Relaxed structures from a DFT study of a Si dangling bond (backed by two N and one O) near the interface of Si4O5N2 on Si(001)

They can include metastable forms and reference structures, such as a clean host or a free molecule. Learned potentials proposed many of the starting structures, and made any amorphous part.

A reaction's end (H8N22O55Si154), relaxed in r2SCAN:
239
Lattice="11.5491 0 0 0 11.5491 0 -0.5436 -0.5228 28.8671" pbc="T T T"
O 10.907 7.285 0.153
O 0.397 11.348 0.298
O 3.305 11.321 0.321
Si 10.302 11.415 0.496
Si 9.297 3.838 0.566
O 5.151 6.02 0.591
Si 4.573 7.53 0.649
Si 4.947 11.247 0.624
Si 2.196 3.555 0.654
Si 5.195 3.28 0.824
Si 9.465 7.441 0.997
Si 2.272 7.585 1.009
Si 1.847 11.349 1.118
Si 9.561 1.785 1.808
O 5.552 8.068 1.837
Si 5.471 5.232 2.036
Si 1.792 5.524 2.02
Si 9.551 9.574 1.954
Si 5.486 1.453 2.133
Si 1.838 1.824 2.231
Si 9.377 5.512 2.225
Si 5.533 9.659 2.285
Si 1.818 9.419 2.375
Si 7.584 1.718 3.261
Si 11.352 1.857 3.409
Si 7.389 5.602 3.415
Si 11.402 5.557 3.425
Si 7.616 9.649 3.386
Si 3.648 5.558 3.503
Si 11.337 9.452 3.508
Si 3.697 1.721 3.629
Si 3.687 9.564 3.737
Si 7.496 3.647 4.732
Si 7.497 7.608 4.702
Si 7.582 -0.069 4.816
Si 11.353 7.497 4.809
Si 11.361 11.445 4.779
Si 3.698 3.684 4.913
Si 11.377 3.701 4.857
Si 3.696 7.511 4.872
Si 3.64 11.445 5.05
Si 9.406 7.532 6.135
Si 9.476 -0.107 6.191
Si 1.744 3.682 6.234
Si 5.642 3.672 6.214
Si 9.413 3.7 6.161
Si 1.733 7.534 6.184
Si 5.639 7.556 6.183
Si 5.657 11.426 6.219
Si 1.665 11.435 6.251
Si 9.418 5.63 7.539
Si 1.706 9.475 7.534
Si 9.443 9.479 7.509
Si 1.722 1.781 7.611
Si 5.625 1.767 7.592
Si 9.453 1.793 7.569
Si 1.743 5.629 7.576
Si 5.648 5.627 7.55
Si 5.616 9.482 7.55
Si 3.678 1.756 8.919
Si 7.535 1.762 8.942
Si 3.697 5.636 8.914
Si 7.532 5.633 8.948
Si 11.353 5.634 8.925
Si 3.647 9.498 8.869
Si 7.537 9.492 8.909
Si 11.356 9.487 8.903
Si 11.363 1.782 8.958
Si -0.176 -0.158 10.312
Si 3.659 -0.165 10.283
Si 7.523 -0.156 10.319
Si -0.176 3.699 10.294
Si 3.684 3.681 10.259
Si 7.521 3.685 10.275
Si -0.175 7.59 10.273
Si 3.66 7.6 10.253
Si 7.531 7.586 10.28
Si 9.436 3.649 11.618
Si 1.771 3.664 11.635
Si 5.597 3.691 11.629
Si 9.461 7.612 11.63
Si 5.582 7.666 11.609
Si 1.763 -0.165 11.687
Si 5.564 -0.154 11.662
Si 9.455 -0.149 11.683
Si 1.748 7.565 11.655
Si 9.478 5.619 12.843
Si 5.536 5.702 12.848
Si 5.563 1.764 13.018
Si 1.755 5.593 12.963
Si 1.746 1.762 13.06
Si 9.442 1.766 13.057
Si 1.804 9.469 13.08
Si 5.615 9.53 13.111
Si 9.448 9.501 13.076
Si 7.513 5.78 14.045
Si -0.216 5.446 14.249
Si 3.694 5.681 14.311
Si -0.184 1.716 14.442
Si 7.479 1.732 14.384
Si 3.674 1.819 14.439
Si -0.152 9.428 14.399
Si 3.714 9.468 14.53
Si 7.555 9.633 14.517
Si 7.325 3.866 15.292
Si -0.127 7.372 15.527
Si 7.527 7.556 15.592
Si -0.181 -0.23 15.812
Si 3.738 -0.092 15.822
Si -0.266 3.62 15.836
Si 3.611 3.815 15.75
Si 3.733 7.482 15.876
Si 7.622 -0.006 16.062
Si 9.066 3.867 16.753
Si 5.621 4.451 16.809
Si 9.485 7.093 16.776
Si 1.681 6.89 16.928
Si 1.749 0.181 17.031
H 1.732 1.68 17.043
Si 5.779 6.805 16.951
Si 1.699 4.382 17.063
Si 5.582 -0.032 17.32
N 9.286 5.438 17.412
Si 9.685 -0.03 17.479
O 8.303 2.77 17.787
O 1.364 7.855 18.23
O 5.361 10.118 18.216
N 5.653 1.348 18.443
O 6.038 3.96 18.361
N 9.768 7.643 18.416
O 10.25 1.127 18.533
O 1.977 3.722 18.549
O 6.28 6.983 18.511
O 9.474 10.246 18.466
Si 6.903 2.605 18.619
Si 9.699 6.014 18.948
Si 1.846 -0.047 19.368
Si 9.386 8.947 19.425
O 11.132 5.45 19.456
N 3.56 -0.096 19.629
O 3.413 8.672 19.563
Si 4.425 9.946 19.558
Si 1.803 8.382 19.688
Si 4.542 1.325 19.809
Si 7.142 7.074 19.885
Si 10.873 1.33 20.039
N 1.052 1.496 19.956
Si 1.925 3.048 20.028
N 7.799 8.676 20.02
O 7.41 2.323 20.12
N 8.481 5.929 20.123
N 1.185 9.997 20.058
N 3.499 2.558 20.564
O 1.358 7.107 20.679
O 7.549 -0.295 20.824
Si 0.442 5.709 20.817
O 10.371 9.031 20.766
O 5.405 9.705 20.82
O 10.607 0.001 20.912
O 10.153 2.509 20.893
H 6.143 6.862 20.932
O 1.329 4.306 20.972
Si 7.009 9.75 21.078
Si -0.103 10.199 21.186
Si 7.048 1.198 21.254
H 4.882 4.409 21.341
N 5.367 1.173 21.361
Si 9.011 5.644 21.729
N 10.747 5.878 22.025
H 2.886 0.601 22.089
Si 3.894 1.667 22.099
O 8.643 4.157 22.228
O 5.277 4.477 22.218
Si 9.264 2.674 22.267
H 5.249 5.416 22.438
O 8.013 1.651 22.467
O 8.092 6.694 22.555
O 7.295 9.266 22.613
O 0.537 10.373 22.676
Si 7.226 7.811 23.322
O 5.635 7.391 23.368
O 10.198 2.444 23.557
O 3.955 2.052 23.68
H 1.262 4.737 23.728
Si 10.958 6.164 23.715
O 10.796 7.75 24.062
Si 1.012 10.888 24.167
H 7.016 4.424 24.285
N 0.858 5.463 24.306
O 3.226 8.088 24.336
O 2.522 -0.077 24.369
O 9.645 5.536 24.455
O 0.063 0.552 24.639
Si 4.702 7.506 24.697
Si 3.583 1.032 24.926
Si 10.492 1.669 24.94
N 7.831 7.745 24.92
N 7.096 4.949 25.148
N 0.878 9.48 25.128
Si 8.376 6.074 25.311
Si 10.903 8.754 25.338
O 4.915 0.259 25.429
O 4.588 6.022 25.377
O 9.788 9.916 25.427
Si 2.195 8.498 25.545
O 9.208 0.923 25.591
N 5.378 8.618 25.819
O 11 2.785 25.98
Si 1.348 5.543 25.962
Si 7.061 8.829 26.036
N 7.274 10.55 26.026
O 3.026 1.932 26.153
Si 5.727 5.134 26.158
O 1.812 7.071 26.217
Si 8.901 11.019 26.237
O 2.472 4.458 26.389
Si 5.934 -0.084 26.658
O 10.873 7.907 26.711
O 2.959 9.376 26.655
N 5.093 3.664 26.792
N 8.862 6.143 26.937
Si 3.399 3.279 27.014
N 0.003 5.253 27.005
Si 4.454 9.099 27.173
O 6.493 1.294 27.307
Si -0.395 3.614 27.35
O 6.288 6.022 27.41
Si 10.451 6.504 27.417
O 7.451 8.372 27.552
O 9.23 11.016 27.83
Si 6.078 2.75 27.926
Si 7.62 6.784 27.943
N 5.102 10.533 27.884
O 0.722 2.828 28.202
O 4.379 7.882 28.216
O 9.889 3.597 28.323
O 7.431 3.446 28.474
H 1.204 7.308 28.524
N 3.189 2.987 28.732

A reaction's end (H8N22O55Si154), relaxed in r2SCAN:
239
Lattice="11.5491 0 0 0 11.5491 0 -0.5436 -0.5228 28.8671" pbc="T T T"
O 10.917 7.294 0.164
O 3.308 11.329 0.334
O 0.4 11.352 0.301
Si 10.305 11.42 0.498
Si 9.3 3.844 0.565
O 5.146 6.026 0.594
Si 4.951 11.26 0.637
Si 2.194 3.558 0.653
Si 4.571 7.537 0.662
Si 5.193 3.282 0.825
Si 9.474 7.45 1.006
Si 2.271 7.588 1.016
Si 1.848 11.353 1.124
Si 9.563 1.79 1.809
O 5.553 8.069 1.85
Si 5.472 5.234 2.035
Si 1.793 5.525 2.021
Si 9.556 9.582 1.959
Si 5.488 1.462 2.142
Si 1.838 1.829 2.234
Si 9.383 5.515 2.225
Si 5.537 9.663 2.291
Si 1.819 9.423 2.379
Si 7.588 1.721 3.263
Si 11.353 1.859 3.41
Si 7.393 5.602 3.412
Si 11.405 5.557 3.426
Si 7.621 9.651 3.389
Si 3.65 5.559 3.504
Si 11.34 9.455 3.513
Si 3.697 1.725 3.632
Si 3.69 9.566 3.74
Si 7.499 3.649 4.732
Si 7.501 7.607 4.701
Si 7.585 -0.067 4.816
Si 11.357 7.497 4.81
Si 11.364 11.448 4.781
Si 3.7 3.687 4.914
Si 11.379 3.702 4.858
Si 3.7 7.512 4.871
Si 3.642 11.447 5.05
Si 9.409 7.53 6.133
Si 9.479 -0.107 6.19
Si 1.747 3.682 6.234
Si 5.646 3.671 6.213
Si 9.416 3.7 6.161
Si 1.737 7.532 6.183
Si 5.643 7.554 6.18
Si 5.66 11.425 6.218
Si 1.668 11.434 6.25
Si 5.651 5.625 7.548
Si 9.421 5.628 7.538
Si 1.711 9.473 7.53
Si 5.62 9.48 7.547
Si 9.446 9.477 7.505
Si 1.727 1.78 7.607
Si 5.629 1.765 7.59
Si 9.457 1.792 7.567
Si 1.747 5.627 7.574
Si 3.682 1.752 8.915
Si 7.539 1.758 8.939
Si 3.7 5.632 8.911
Si 7.536 5.629 8.946
Si 11.357 5.63 8.921
Si 3.651 9.495 8.865
Si 7.541 9.488 8.905
Si 11.36 9.484 8.898
Si 11.369 1.778 8.951
Si 3.663 7.596 10.248
Si -0.17 -0.161 10.303
Si 3.662 -0.169 10.278
Si 7.528 -0.161 10.315
Si -0.17 3.693 10.286
Si 3.687 3.675 10.255
Si 7.526 3.68 10.272
Si -0.17 7.586 10.266
Si 7.535 7.582 10.275
Si 9.444 3.639 11.609
Si 1.774 3.657 11.63
Si 5.6 3.682 11.623
Si 1.751 7.56 11.649
Si 9.468 7.606 11.622
Si 5.586 7.66 11.603
Si 1.766 -0.171 11.68
Si 5.568 -0.16 11.656
Si 9.462 -0.155 11.674
Si 9.494 5.609 12.828
Si 5.541 5.693 12.838
Si 5.566 1.757 13.013
Si 1.759 5.586 12.955
Si 1.749 1.754 13.054
Si 9.448 1.758 13.05
Si 1.805 9.463 13.072
Si 5.619 9.524 13.103
Si 9.456 9.496 13.066
Si 7.528 5.764 14.019
Si -0.208 5.437 14.245
Si 3.698 5.67 14.3
Si -0.18 1.707 14.438
Si 7.485 1.721 14.377
Si 3.676 1.811 14.432
Si -0.148 9.419 14.395
Si 3.715 9.461 14.518
Si 7.563 9.629 14.501
Si 7.336 3.857 15.277
Si -0.12 7.362 15.525
Si 7.548 7.544 15.552
Si 3.614 3.806 15.742
Si -0.185 -0.238 15.808
Si 3.735 -0.102 15.813
Si -0.26 3.612 15.833
Si 3.735 7.475 15.859
Si 7.622 -0.018 16.055
Si 9.07 3.857 16.746
Si 5.628 4.442 16.788
Si 9.489 7.08 16.769
Si 5.795 6.798 16.894
Si 1.691 6.878 16.925
Si 1.747 0.17 17.025
H 1.731 1.669 17.041
Si 1.707 4.369 17.064
Si 5.578 -0.044 17.309
N 9.29 5.426 17.411
Si 9.68 -0.042 17.477
O 8.304 2.756 17.774
O 1.383 7.844 18.229
O 5.356 10.106 18.209
O 6.047 3.955 18.337
N 5.647 1.342 18.427
O 6.348 7.012 18.427
N 9.773 7.633 18.409
O 10.241 1.114 18.533
O 9.469 10.233 18.463
Si 6.902 2.597 18.604
O 1.983 3.706 18.55
Si 9.706 6.005 18.946
Si 1.841 -0.059 19.361
Si 9.383 8.932 19.422
O 11.135 5.44 19.459
N 3.557 -0.11 19.616
O 3.424 8.647 19.591
Si 4.426 9.938 19.555
Si 1.805 8.367 19.693
Si 4.539 1.315 19.794
Si 7.151 7.047 19.831
Si 10.865 1.318 20.037
N 1.043 1.481 19.951
Si 1.922 3.03 20.029
N 7.797 8.65 20.013
O 7.407 2.305 20.104
N 8.486 5.927 20.121
N 1.186 9.982 20.057
N 3.482 2.516 20.57
O 1.36 7.091 20.682
O 7.557 -0.317 20.807
Si 0.44 5.692 20.824
H 5.144 7.01 20.826
O 10.37 9.021 20.762
O 5.41 9.695 20.813
O 10.604 -0.011 20.912
O 10.146 2.5 20.892
O 1.323 4.285 20.974
O 6.041 6.692 20.953
Si 7.016 9.727 21.073
Si 7.051 1.173 21.233
Si -0.104 10.188 21.185
N 5.369 1.151 21.344
Si 9.006 5.648 21.734
N 10.746 5.862 22.032
H 2.902 0.519 22.091
Si 3.883 1.608 22.077
O 8.617 4.155 22.218
Si 9.25 2.674 22.26
H 3.524 5.145 22.32
O 8.002 1.644 22.452
H 4.226 5.305 22.501
O 8.137 6.704 22.591
O 7.311 9.262 22.607
O 0.541 10.366 22.673
Si 7.22 7.807 23.323
O 5.631 7.447 23.419
O 3.953 2.044 23.648
O 10.175 2.458 23.558
Si 10.955 6.164 23.723
H 1.225 4.702 23.759
O 10.802 7.751 24.07
Si 1.007 10.893 24.165
H 7.058 4.395 24.343
N 0.861 5.469 24.311
O 2.516 -0.066 24.373
O 3.223 8.109 24.36
O 9.65 5.536 24.477
O 0.055 0.563 24.615
Si 4.698 7.528 24.728
Si 3.583 1.042 24.919
Si 10.489 1.679 24.936
N 7.83 7.757 24.932
N 0.872 9.495 25.136
N 7.099 4.966 25.175
Si 8.381 6.095 25.324
Si 10.899 8.761 25.343
O 4.915 0.274 25.429
O 4.587 6.044 25.412
O 9.785 9.925 25.426
O 9.21 0.933 25.597
Si 2.188 8.515 25.563
N 5.373 8.638 25.851
O 11.012 2.793 25.971
Si 1.346 5.555 25.968
Si 7.058 8.839 26.047
N 7.272 10.562 26.031
O 3.029 1.958 26.133
Si 5.729 5.156 26.183
O 1.8 7.085 26.224
Si 8.901 11.027 26.24
O 2.472 4.474 26.397
Si 5.933 -0.072 26.662
O 10.872 7.92 26.719
O 2.948 9.389 26.679
N 5.095 3.679 26.799
Si 3.401 3.292 27.015
N 0.002 5.26 27.012
N 8.865 6.158 26.951
Si 4.447 9.119 27.195
O 6.496 1.308 27.302
Si -0.396 3.619 27.346
O 6.292 6.041 27.435
Si 10.455 6.515 27.426
O 7.459 8.391 27.565
O 9.234 11.023 27.832
Si 6.077 2.759 27.931
N 5.099 10.556 27.895
Si 7.627 6.803 27.957
O 0.718 2.833 28.202
O 4.374 7.904 28.241
O 9.882 3.589 28.309
O 7.426 3.457 28.487
H 1.211 7.311 28.528
N 3.188 2.987 28.73

A reaction's end (H8N22O55Si154), relaxed in r2SCAN:
239
Lattice="11.5491 0 0 0 11.5491 0 -0.5436 -0.5228 28.8671" pbc="T T T"
O 10.91 7.29 0.156
O 3.306 11.323 0.322
O 0.398 11.35 0.298
Si 10.304 11.418 0.496
Si 9.299 3.841 0.565
O 5.145 6.021 0.593
Si 4.949 11.25 0.623
Si 2.195 3.557 0.657
Si 4.573 7.534 0.65
Si 5.194 3.28 0.826
Si 9.468 7.446 1
Si 2.273 7.587 1.011
Si 1.848 11.351 1.118
Si 9.562 1.788 1.809
O 5.554 8.07 1.837
Si 5.47 5.233 2.037
Si 1.792 5.526 2.021
Si 9.553 9.578 1.955
Si 5.486 1.454 2.135
Si 1.838 1.825 2.233
Si 9.379 5.514 2.225
Si 5.535 9.661 2.284
Si 1.818 9.421 2.375
Si 7.584 1.719 3.261
Si 11.353 1.857 3.41
Si 7.39 5.603 3.414
Si 11.402 5.558 3.426
Si 7.617 9.651 3.386
Si 3.648 5.559 3.505
Si 11.338 9.454 3.51
Si 3.697 1.721 3.63
Si 3.688 9.564 3.737
Si 7.496 3.648 4.732
Si 7.498 7.608 4.702
Si 7.583 -0.068 4.816
Si 11.354 7.498 4.81
Si 11.362 11.446 4.781
Si 3.698 3.684 4.914
Si 11.377 3.702 4.857
Si 3.697 7.512 4.872
Si 3.64 11.445 5.05
Si 9.406 7.532 6.135
Si 9.476 -0.107 6.191
Si 1.744 3.682 6.235
Si 5.643 3.671 6.214
Si 9.413 3.7 6.161
Si 1.734 7.533 6.185
Si 5.64 7.555 6.182
Si 5.657 11.425 6.219
Si 1.666 11.434 6.252
Si 9.418 5.629 7.539
Si 1.707 9.474 7.534
Si 9.443 9.478 7.509
Si 1.722 1.78 7.611
Si 5.625 1.766 7.592
Si 9.454 1.792 7.569
Si 1.744 5.628 7.576
Si 5.648 5.626 7.55
Si 5.617 9.481 7.55
Si 3.679 1.754 8.919
Si 7.535 1.76 8.942
Si 3.697 5.634 8.914
Si 7.533 5.631 8.948
Si 11.353 5.632 8.925
Si 3.648 9.496 8.87
Si 7.537 9.49 8.909
Si 11.356 9.486 8.903
Si 11.364 1.78 8.958
Si -0.175 -0.16 10.311
Si 3.659 -0.167 10.283
Si 7.523 -0.158 10.319
Si -0.175 3.697 10.293
Si 3.684 3.679 10.259
Si 7.521 3.683 10.275
Si -0.174 7.588 10.272
Si 3.66 7.597 10.253
Si 7.531 7.584 10.279
Si 9.436 3.646 11.617
Si 1.771 3.661 11.635
Si 5.597 3.688 11.629
Si 9.462 7.609 11.629
Si 5.583 7.663 11.609
Si 1.763 -0.168 11.686
Si 5.564 -0.157 11.662
Si 9.455 -0.152 11.682
Si 1.748 7.562 11.654
Si 9.479 5.616 12.842
Si 5.537 5.698 12.848
Si 5.563 1.761 13.017
Si 1.754 5.59 12.962
Si 1.746 1.759 13.059
Si 9.443 1.763 13.056
Si 1.804 9.466 13.079
Si 5.615 9.527 13.111
Si 9.448 9.498 13.075
Si 7.515 5.775 14.044
Si -0.216 5.441 14.249
Si 3.693 5.677 14.309
Si -0.184 1.712 14.441
Si 7.48 1.728 14.383
Si 3.674 1.815 14.438
Si -0.152 9.424 14.398
Si 3.714 9.465 14.529
Si 7.556 9.629 14.516
Si 7.326 3.861 15.292
Si -0.127 7.367 15.526
Si 7.528 7.552 15.589
Si 3.608 3.812 15.748
Si -0.181 -0.234 15.81
Si 3.738 -0.095 15.822
Si -0.268 3.615 15.836
Si 3.732 7.479 15.874
Si 7.622 -0.011 16.061
Si 9.063 3.859 16.756
Si 5.619 4.449 16.803
Si 9.485 7.087 16.774
Si 5.778 6.803 16.946
Si 1.681 6.884 16.928
Si 1.749 0.176 17.03
H 1.731 1.675 17.043
Si 1.698 4.377 17.064
Si 5.583 -0.038 17.32
N 9.286 5.431 17.413
Si 9.684 -0.036 17.476
O 8.3 2.764 17.795
O 1.364 7.848 18.23
O 5.363 10.11 18.213
N 5.656 1.34 18.447
O 6.035 3.958 18.353
N 9.771 7.638 18.415
O 10.246 1.121 18.532
O 1.973 3.716 18.549
O 6.285 6.98 18.506
O 9.477 10.239 18.463
Si 6.895 2.604 18.618
Si 9.702 6.01 18.946
Si 1.847 -0.053 19.367
Si 9.39 8.941 19.423
O 11.132 5.445 19.461
N 3.561 -0.107 19.623
O 3.415 8.663 19.561
Si 4.426 9.938 19.555
Si 1.806 8.375 19.687
Si 4.538 1.316 19.812
Si 7.143 7.073 19.878
Si 10.873 1.323 20.036
N 1.05 1.488 19.953
Si 1.93 3.041 20.028
N 7.801 8.673 20.016
O 7.384 2.348 20.134
N 8.484 5.929 20.123
N 1.186 9.99 20.057
N 3.494 2.538 20.561
O 1.361 7.101 20.679
O 7.554 -0.295 20.809
Si 0.449 5.701 20.817
O 10.372 9.025 20.766
O 5.41 9.699 20.815
O 10.607 -0.006 20.911
O 10.151 2.502 20.89
H 6.144 6.843 20.925
O 1.327 4.296 20.974
Si 7.013 9.75 21.072
Si 7.042 1.19 21.249
Si -0.101 10.194 21.185
N 5.365 1.154 21.363
Si 9.026 5.656 21.729
H 6.374 4.194 21.882
N 10.753 5.876 22.029
H 2.896 0.596 22.095
Si 3.896 1.672 22.096
O 8.632 4.159 22.2
Si 9.263 2.674 22.262
H 5.332 5.154 22.443
O 8.008 1.654 22.46
O 5.642 4.244 22.507
O 8.089 6.692 22.553
O 7.307 9.271 22.607
O 0.54 10.369 22.674
Si 7.23 7.818 23.322
O 5.64 7.405 23.369
O 10.189 2.461 23.558
O 3.944 2.063 23.678
Si 10.961 6.167 23.721
H 1.215 4.689 23.756
O 10.804 7.752 24.066
Si 1.012 10.893 24.164
H 6.928 4.512 24.263
N 0.861 5.461 24.307
O 3.23 8.093 24.337
O 2.52 -0.07 24.373
O 9.642 5.541 24.45
O 0.057 0.56 24.622
Si 4.707 7.512 24.697
Si 3.582 1.041 24.924
Si 10.492 1.677 24.937
N 7.839 7.754 24.919
N 0.879 9.488 25.129
N 7.096 4.954 25.163
Si 8.374 6.077 25.314
Si 10.905 8.76 25.341
O 4.915 0.267 25.426
O 4.593 6.029 25.379
O 9.79 9.922 25.427
Si 2.196 8.504 25.543
O 9.211 0.93 25.592
N 5.382 8.622 25.821
O 11.009 2.79 25.975
Si 1.348 5.548 25.964
Si 7.065 8.835 26.035
N 7.275 10.557 26.024
O 3.028 1.94 26.154
Si 5.73 5.146 26.173
O 1.807 7.078 26.211
Si 8.902 11.025 26.237
O 2.472 4.465 26.394
Si 5.934 -0.078 26.656
O 10.872 7.913 26.714
O 2.962 9.379 26.655
N 5.092 3.675 26.8
N 8.862 6.147 26.94
Si 3.4 3.284 27.018
N 0.003 5.256 27.007
Si 4.456 9.103 27.174
O 6.492 1.3 27.306
Si -0.395 3.617 27.349
O 6.286 6.031 27.43
Si 10.452 6.508 27.419
O 7.457 8.38 27.551
O 9.232 11.022 27.829
Si 6.077 2.754 27.928
Si 7.623 6.792 27.948
N 5.104 10.539 27.883
O 0.72 2.832 28.204
O 4.377 7.887 28.218
O 9.886 3.594 28.316
O 7.428 3.45 28.48
H 1.206 7.308 28.524
N 3.188 2.988 28.735

A reaction's end (H8N22O55Si154), relaxed in r2SCAN:
239
Lattice="11.5491 0 0 0 11.5491 0 -0.5436 -0.5228 28.8671" pbc="T T T"
O 10.926 7.299 0.169
O 0.404 11.35 0.298
O 3.311 11.322 0.32
Si 10.309 11.42 0.501
Si 2.202 3.558 0.648
Si 9.308 3.844 0.565
O 5.156 6.025 0.586
Si 4.578 7.536 0.649
Si 4.953 11.255 0.625
Si 5.202 3.285 0.824
Si 9.482 7.448 1.013
Si 2.278 7.587 1.011
Si 1.854 11.35 1.118
Si 9.568 1.79 1.809
O 5.566 8.073 1.829
Si 5.477 5.237 2.033
Si 1.798 5.524 2.016
Si 9.558 9.582 1.962
Si 5.491 1.459 2.132
Si 1.843 1.827 2.227
Si 9.386 5.513 2.228
Si 5.542 9.663 2.283
Si 1.823 9.421 2.374
Si 7.589 1.72 3.26
Si 11.359 1.858 3.408
Si 7.395 5.603 3.414
Si 11.41 5.556 3.426
Si 7.622 9.651 3.389
Si 3.654 5.559 3.5
Si 11.345 9.454 3.512
Si 3.702 1.723 3.626
Si 3.695 9.563 3.734
Si 7.499 3.648 4.732
Si 7.501 7.608 4.703
Si 7.586 -0.067 4.816
Si 11.359 7.496 4.809
Si 11.367 11.447 4.779
Si 3.703 3.685 4.91
Si 11.383 3.701 4.857
Si 3.701 7.51 4.87
Si 3.645 11.445 5.045
Si 9.41 7.529 6.134
Si 9.481 -0.108 6.189
Si 1.75 3.681 6.233
Si 5.646 3.67 6.213
Si 9.417 3.698 6.16
Si 1.738 7.531 6.183
Si 5.642 7.553 6.182
Si 1.672 11.433 6.248
Si 5.66 11.425 6.218
Si 9.42 5.627 7.538
Si 1.711 9.473 7.53
Si 5.618 9.48 7.548
Si 9.446 9.477 7.506
Si 1.727 1.778 7.606
Si 5.627 1.765 7.59
Si 9.456 1.791 7.567
Si 1.746 5.626 7.574
Si 5.649 5.624 7.551
Si 3.679 1.752 8.918
Si 7.537 1.758 8.94
Si 3.698 5.631 8.914
Si 7.534 5.627 8.947
Si 11.356 5.629 8.923
Si 3.649 9.495 8.867
Si 7.539 9.488 8.905
Si 11.36 9.483 8.898
Si 11.369 1.777 8.951
Si -0.172 -0.162 10.305
Si 3.658 -0.169 10.28
Si 7.524 -0.161 10.316
Si -0.171 3.691 10.289
Si 3.682 3.674 10.259
Si 7.522 3.679 10.274
Si -0.172 7.586 10.267
Si 3.659 7.596 10.251
Si 7.531 7.582 10.276
Si 9.441 3.637 11.61
Si 1.769 3.656 11.639
Si 5.595 3.681 11.626
Si 9.464 7.607 11.622
Si 5.581 7.659 11.606
Si 1.762 -0.172 11.685
Si 5.563 -0.16 11.658
Si 9.459 -0.155 11.674
Si 1.747 7.56 11.653
Si 9.489 5.609 12.826
Si 5.534 5.692 12.841
Si 5.559 1.756 13.017
Si 1.754 5.588 12.962
Si 1.742 1.75 13.064
Si 9.442 1.756 13.053
Si 1.8 9.462 13.079
Si 5.611 9.524 13.106
Si 9.451 9.497 13.067
Si 7.523 5.763 14.017
Si -0.217 5.442 14.248
Si 3.693 5.673 14.309
Si -0.192 1.7 14.446
Si 7.478 1.722 14.38
Si 3.671 1.808 14.441
Si -0.156 9.417 14.401
Si 3.709 9.458 14.527
Si 7.556 9.631 14.5
Si 7.328 3.859 15.279
Si -0.133 7.364 15.536
Si 7.538 7.545 15.544
Si 3.605 3.806 15.748
Si -0.199 -0.247 15.823
Si 3.728 -0.106 15.825
Si -0.273 3.613 15.828
Si 3.731 7.474 15.874
Si 7.61 -0.017 16.058
Si 9.062 3.864 16.747
Si 5.62 4.445 16.79
Si 9.471 7.09 16.776
Si 5.8 6.795 16.902
Si 1.681 6.879 16.932
Si 1.736 0.17 17.031
H 1.719 1.668 17.035
Si 1.687 4.368 17.059
Si 5.572 -0.044 17.325
N 9.28 5.433 17.413
Si 9.656 -0.051 17.491
O 8.303 2.758 17.776
O 1.367 7.842 18.236
O 5.362 10.118 18.243
O 6.046 3.959 18.336
N 5.641 1.351 18.431
O 6.429 6.989 18.402
N 9.74 7.644 18.42
O 10.229 1.107 18.54
O 1.941 3.688 18.541
O 9.404 10.239 18.49
Si 6.899 2.603 18.604
Si 9.681 6.013 18.95
H 3.528 5.591 19.082
Si 1.829 -0.05 19.368
Si 9.34 8.931 19.444
O 11.118 5.458 19.46
H 4.032 5.944 19.503
N 3.545 -0.092 19.625
O 3.399 8.687 19.583
Si 4.415 9.953 19.579
Si 1.794 8.379 19.694
Si 4.527 1.333 19.793
Si 7.104 7.032 19.867
Si 10.851 1.324 20.044
N 1.028 1.486 19.962
Si 1.904 3.039 20.03
O 7.405 2.315 20.106
N 8.469 5.923 20.131
N 7.76 8.635 20.067
N 1.161 9.994 20.056
N 3.468 2.534 20.572
O 1.334 7.116 20.692
O 7.547 -0.304 20.817
Si 0.432 5.709 20.817
O 5.843 6.663 20.792
O 10.34 9.033 20.776
O 10.583 0.002 20.927
O 10.132 2.513 20.893
O 5.386 9.734 20.857
O 1.31 4.301 20.969
Si 6.993 9.748 21.096
Si 7.041 1.188 21.235
Si -0.125 10.198 21.185
N 5.36 1.174 21.344
Si 9.005 5.654 21.733
H 5.675 6.816 21.729
N 10.739 5.872 22.033
H 2.891 0.537 22.095
Si 3.872 1.625 22.075
O 8.612 4.168 22.242
Si 9.242 2.683 22.264
O 7.988 1.66 22.459
O 8.107 6.724 22.565
O 7.314 9.305 22.642
O 0.529 10.377 22.673
O 5.681 7.431 23.386
Si 7.28 7.853 23.355
O 3.95 2.057 23.649
O 10.174 2.455 23.557
H 1.241 4.718 23.738
Si 10.961 6.168 23.718
O 10.802 7.753 24.072
Si 1.01 10.9 24.158
H 7.094 4.385 24.345
N 0.864 5.467 24.305
O 3.249 8.098 24.331
O 2.521 -0.062 24.368
O 9.652 5.542 24.469
O 0.063 0.568 24.628
Si 4.722 7.519 24.703
Si 3.588 1.045 24.914
Si 10.492 1.682 24.936
N 7.862 7.763 24.952
N 0.887 9.49 25.12
N 7.118 4.964 25.174
Si 8.397 6.088 25.337
Si 10.913 8.763 25.344
O 4.922 0.275 25.419
O 4.612 6.032 25.373
O 9.801 9.929 25.433
Si 2.207 8.511 25.534
O 9.214 0.936 25.599
N 5.394 8.624 25.83
O 11.005 2.803 25.97
Si 1.356 5.555 25.959
N 7.282 10.562 26.032
O 3.038 1.955 26.135
Si 7.073 8.843 26.062
Si 5.742 5.149 26.173
O 1.82 7.084 26.203
Si 8.911 11.03 26.243
O 2.486 4.476 26.387
O 2.969 9.39 26.643
Si 5.938 -0.072 26.655
O 10.888 7.922 26.721
N 5.104 3.678 26.794
Si 3.409 3.292 27.012
N 0.015 5.265 27.009
N 8.879 6.159 26.96
Si 4.458 9.11 27.175
O 6.497 1.307 27.301
Si -0.387 3.624 27.346
O 6.301 6.044 27.419
Si 10.471 6.52 27.433
O 7.46 8.388 27.577
O 9.236 11.024 27.835
Si 6.086 2.76 27.929
N 5.106 10.546 27.881
Si 7.634 6.798 27.964
O 0.733 2.834 28.19
O 4.372 7.892 28.215
O 9.901 3.601 28.322
O 7.442 3.454 28.473
H 1.221 7.31 28.52
N 3.197 2.991 28.726
